Relaxed structures: W2CoAl3

Biaxial strain was applied to W2CoAl3 in the (0001) plane. Positive strain is tensile. Indices refer to the conventional cell of the ordered crystal (R-3m). On the cubic axes of the simpler crystal in which Al and Co aren't told apart, (0001) is of the type {111}. The atoms and the rest of the lattice relaxed, so that the only stress is the imposed one.

W2CoAl3 (R-3m), -3% biaxial strain in the (0001) plane, relaxed in r2SCAN (VASP):
{"group": "R-3m", "cell": {"a": 4.832, "c": 11.513}, "sites": [["Al", "9d", 0, 0.5, 0.5], ["Co", "3a", 0, 0, 0], ["W", "6c", 0, 0, 0.38]]}

W2CoAl3 (R-3m), -3% biaxial strain in the (0001) plane, relaxed in PBEsol (VASP):
{"group": "R-3m", "cell": {"a": 4.826, "c": 11.486}, "sites": [["Al", "9d", 0, 0.5, 0.5], ["Co", "3a", 0, 0, 0], ["W", "6c", 0, 0, 0.3796]]}

W2CoAl3 (R-3m), -1.5% biaxial strain in the (0001) plane, relaxed in r2SCAN (VASP):
{"group": "R-3m", "cell": {"a": 4.907, "c": 11.421}, "sites": [["Al", "9d", 0, 0.5, 0.5], ["Co", "3a", 0, 0, 0], ["W", "6c", 0, 0, 0.3804]]}

W2CoAl3 (R-3m), -1.5% biaxial strain in the (0001) plane, relaxed in PBEsol (VASP):
{"group": "R-3m", "cell": {"a": 4.901, "c": 11.392}, "sites": [["Al", "9d", 0, 0.5, 0.5], ["Co", "3a", 0, 0, 0], ["W", "6c", 0, 0, 0.3801]]}

W2CoAl3 (R-3m), +1.5% biaxial strain in the (0001) plane, relaxed in r2SCAN (VASP):
{"group": "R-3m", "cell": {"a": 5.056, "c": 11.256}, "sites": [["Al", "9d", 0, 0.5, 0.5], ["Co", "3a", 0, 0, 0], ["W", "6c", 0, 0, 0.3813]]}

W2CoAl3 (R-3m), +1.5% biaxial strain in the (0001) plane, relaxed in PBEsol (VASP):
{"group": "R-3m", "cell": {"a": 5.05, "c": 11.225}, "sites": [["Al", "9d", 0, 0.5, 0.5], ["Co", "3a", 0, 0, 0], ["W", "6c", 0, 0, 0.381]]}

W2CoAl3 (R-3m), +3% biaxial strain in the (0001) plane, relaxed in r2SCAN (VASP):
{"group": "R-3m", "cell": {"a": 5.131, "c": 11.183}, "sites": [["Al", "9d", 0, 0.5, 0.5], ["Co", "3a", 0, 0, 0], ["W", "6c", 0, 0, 0.3817]]}

W2CoAl3 (R-3m), +3% biaxial strain in the (0001) plane, relaxed in PBEsol (VASP):
{"group": "R-3m", "cell": {"a": 5.125, "c": 11.147}, "sites": [["Al", "9d", 0, 0.5, 0.5], ["Co", "3a", 0, 0, 0], ["W", "6c", 0, 0, 0.3815]]}

W2CoAl3 (R-3m), +3% biaxial strain in the (0001) plane, other dimensions held, relaxed in r2SCAN (VASP):
{"group": "R-3m", "cell": {"a": 5.131, "c": 11.335}, "sites": [["Al", "9d", 0, 0.5, 0.5], ["Co", "3a", 0, 0, 0], ["W", "6c", 0, 0, 0.3822]]}

W2CoAl3 (R-3m), +3% biaxial strain in the (0001) plane, other dimensions held, relaxed in PBEsol (VASP):
{"group": "R-3m", "cell": {"a": 5.125, "c": 11.305}, "sites": [["Al", "9d", 0, 0.5, 0.5], ["Co", "3a", 0, 0, 0], ["W", "6c", 0, 0, 0.3819]]}
